Relaxed structures: R-3m NaInS2(10-14) on Pa-3 FeS2(100)

2 cells of NaInS2(10-14) on 2 of FeS2(100), with [1-210] along [011]; the film is strained by +0.1% and −3.5% in the plane and +1.2% along its normal. The learned potential PET-MAD placed the film on the substrate, for up to three pairs of terminations. DFT then relaxed up to 6 Å on each side of the interface, with the rest of the substrate held and the rest of the film rigid, and the same atoms of each slab alone.

The interface (36 Fe, 14 In, 14 Na and 100 S atoms), relaxed in r2SCAN+rVV10:
164
Lattice="5.3892 5.3892 0 -5.3892 5.3892 0 0 0 56" pbc="T T F"
S -0.646 2.061 6.958
S -2.053 4.755 6.962
S 3.337 4.755 6.962
S -0.646 7.45 6.958
Fe -0.049 0.066 7.678
Fe -2.644 2.758 7.679
Fe 2.745 2.758 7.679
Fe -0.049 5.455 7.678
S 0.63 3.357 8.096
S -3.325 6.05 8.098
S 2.064 6.05 8.098
S 0.63 8.746 8.096
S -0.619 0.629 9.63
S -2.073 3.322 9.63
S 3.316 3.322 9.63
S -0.619 6.018 9.63
Fe -0.005 2.689 10.242
Fe -2.685 5.382 10.242
Fe 2.704 5.382 10.242
Fe -0.005 8.078 10.242
S 0.629 4.759 10.858
S -3.321 7.453 10.858
S 2.068 7.453 10.858
S 0.629 10.148 10.858
S -0.619 2.075 12.302
S -2.075 4.77 12.302
S 3.314 4.77 12.302
S -0.619 7.465 12.302
Fe 0 0 12.921
Fe -2.695 2.695 12.921
Fe 2.695 2.695 12.921
Fe 0 5.389 12.921
S 0.619 3.314 13.54
S -3.314 6.008 13.54
S 2.075 6.008 13.54
S 0.619 8.703 13.54
S -0.619 0.619 14.996
S -2.075 3.314 14.996
S 3.314 3.314 14.996
S -0.619 6.008 14.996
Fe 0 2.695 15.615
Fe -2.695 5.389 15.615
Fe 2.695 5.389 15.615
Fe 0 8.084 15.615
S 2.075 2.075 16.235
S -4.77 4.77 16.235
S 0.619 4.77 16.235
S 2.076 7.465 16.235
S -0.619 2.075 17.691
S -2.075 4.77 17.691
S 3.314 4.77 17.691
S -0.619 7.465 17.691
Fe 0 0 18.31
Fe -2.695 2.695 18.31
Fe 2.695 2.695 18.31
Fe 0 5.389 18.31
S 0.619 3.314 18.929
S -3.314 6.008 18.929
S 2.075 6.008 18.929
S 0.619 8.703 18.929
S -0.619 0.619 20.386
S -2.075 3.314 20.386
S 3.314 3.314 20.386
S -0.619 6.008 20.386
Fe 0 2.695 21.005
Fe -2.695 5.389 21.005
Fe 2.695 5.389 21.005
Fe 0 8.084 21.005
S 2.075 2.075 21.624
S -4.77 4.77 21.624
S 0.619 4.77 21.624
S 2.076 7.465 21.624
S -0.619 2.075 23.08
S -2.075 4.77 23.08
S 3.314 4.77 23.08
S -0.619 7.465 23.08
Fe 0 0 23.699
Fe -2.695 2.695 23.699
Fe 2.695 2.695 23.699
Fe 0 5.389 23.699
S 0.619 3.314 24.318
S -3.314 6.008 24.318
S 2.075 6.008 24.318
S 0.619 8.703 24.318
S -0.627 0.627 25.764
S -2.074 3.315 25.778
S -0.618 6.005 25.771
S -2.068 8.707 25.756
Fe -0.006 2.693 26.393
Fe -2.691 5.384 26.397
Fe 2.701 5.383 26.383
Fe -0.001 8.075 26.385
S 2.071 2.071 26.99
S 0.615 4.768 27.026
S 2.085 7.46 27.028
S 0.625 10.151 26.991
S -0.631 2.06 28.532
S -2.049 4.722 28.54
S 3.329 4.743 28.467
S -0.643 7.407 28.48
Fe -2.721 8.032 28.985
Fe 0.029 10.729 28.995
Fe 0.043 5.338 29.087
Fe 2.649 8.034 29.103
S -3.341 6.043 29.588
S 0.602 8.725 29.574
S 0.661 3.31 29.657
S 2.1 5.985 29.662
S -0.158 5.734 31.581
S -2.592 3.026 31.686
In -2.642 5.587 32.085
In 0.135 8.253 32.099
S 0.117 0.128 32.232
Na 0.086 2.93 32.235
Na 2.738 5.63 32.23
S -2.484 8.268 32.163
S -2.556 5.559 34.719
S 0.171 8.225 34.726
Na -2.455 2.791 34.776
In -5.181 5.477 34.84
Na 0.199 5.472 34.841
In -2.46 8.176 34.816
S 0.311 2.711 34.987
S 2.98 5.399 34.996
S -5.139 5.455 37.505
S -2.444 8.15 37.505
In 0.324 2.672 37.618
Na -2.369 5.368 37.619
In 3.018 5.367 37.618
Na 0.325 8.063 37.619
S -2.296 2.585 37.732
S 0.399 5.28 37.732
S 0.346 2.665 40.278
S 3.041 5.359 40.278
In -2.275 2.576 40.391
Na -4.968 5.272 40.392
In 0.42 5.271 40.391
Na -2.273 7.967 40.392
S -2.2 5.184 40.505
S 0.495 7.879 40.505
S -2.252 2.569 43.052
S 0.442 5.263 43.052
Na 0.517 2.482 43.166
In -2.179 5.175 43.165
Na 3.212 5.176 43.166
In 0.516 7.87 43.165
S -4.798 5.088 43.279
S -2.104 7.783 43.279
S -2.176 5.168 45.841
S 0.518 7.862 45.841
S 0.672 2.317 45.937
S 3.367 5.011 45.937
In -4.774 5.069 45.949
In -2.079 7.764 45.949
Na -2.109 2.405 45.994
Na 0.585 5.1 45.994
In 0.593 2.396 48.483
In 3.287 5.091 48.483
S -4.846 5.143 48.605
S -2.151 7.837 48.605
Na -2.022 5.011 48.771
Na 0.673 7.706 48.771
S -1.906 2.2 48.947
S 0.789 4.894 48.947

The strained slab of R-3m NaInS2(10-14) alone (14 In, 14 Na and 28 S atoms), relaxed in r2SCAN+rVV10:
56
Lattice="5.3892 5.3892 0 -5.3892 5.3892 0 0 0 30.24" pbc="T T F"
S -2.612 2.903 6.565
S 0.082 5.598 6.565
Na 0.197 2.786 6.74
Na 2.891 5.481 6.74
S -5.062 5.349 6.907
S -2.367 8.043 6.907
In -2.416 5.4 7.029
In 0.279 8.095 7.029
Na -2.412 2.698 9.517
Na 0.283 5.392 9.517
In -5.135 5.421 9.561
S -2.499 5.48 9.576
In -2.441 8.116 9.561
S 0.195 8.174 9.576
S 0.352 2.629 9.669
S 3.046 5.324 9.669
S -5.112 5.404 12.233
S -2.418 8.098 12.233
In 0.35 2.62 12.346
Na -2.343 5.316 12.347
In 3.045 5.315 12.346
Na 0.352 8.011 12.347
S -2.269 2.533 12.46
S 0.425 5.228 12.46
S 0.373 2.613 15.006
S 3.067 5.308 15.006
In -2.248 2.524 15.119
Na -4.941 5.22 15.12
In 0.446 5.219 15.119
Na -2.247 7.915 15.12
S -2.173 5.132 15.233
S 0.521 7.827 15.233
S -2.226 2.517 17.78
S 0.469 5.212 17.78
Na 0.544 2.43 17.893
In -2.152 5.123 17.892
Na 3.238 5.124 17.893
In 0.542 7.818 17.892
S -4.772 5.036 18.007
S -2.077 7.731 18.007
S -2.15 5.116 20.569
S 0.545 7.811 20.569
S 0.699 2.265 20.665
Na -2.083 2.353 20.722
In -4.747 5.017 20.677
Na 0.612 5.048 20.722
S 3.393 4.96 20.665
In -2.053 7.712 20.677
In 0.619 2.345 23.21
In 3.314 5.039 23.21
S -4.819 5.091 23.332
S -2.125 7.786 23.332
Na -1.995 4.959 23.499
Na 0.699 7.654 23.499
S -1.879 2.148 23.675
S 0.815 4.843 23.675
